Relaxed structures from a DFT study of gaseous Pt(PF3); name: (trifluorophosphine)platinum

They can include metastable forms and fragments. An ion may have rearranged or come apart. Learned potentials proposed many of the starting structures.

The neutral form of Pt(PF3) (3 F, 1 P and 1 Pt atoms, singlet), relaxed in ωB97X-D3(BJ):
5
pbc="F F F"
Pt -1.214 -1.712 0.004
F 1.084 0.106 -1.083
P -0.029 -0.04 0
F -0.685 1.364 -0.173
F 0.844 0.282 1.252

The cation of Pt(PF3) (3 F, 1 P and 1 Pt atoms, charge +1, doublet), relaxed in ωB97X-D3(BJ):
5
pbc="F F F"
Pt -1.02 -1.349 1.246
F 1.32 -0.503 -0.617
P 0.023 0.03 -0.027
F 0.44 1.33 0.644
F -0.763 0.492 -1.246

The anion of Pt(PF3) (3 F, 1 P and 1 Pt atoms, charge -1, doublet), relaxed in ωB97X-D3(BJ):
5
pbc="F F F"
Pt 0.396 1.023 1.865
F -1.113 -1.081 -0.049
P 0.019 0.051 0.093
F -0.438 0.826 -1.239
F 1.135 -0.819 -0.67
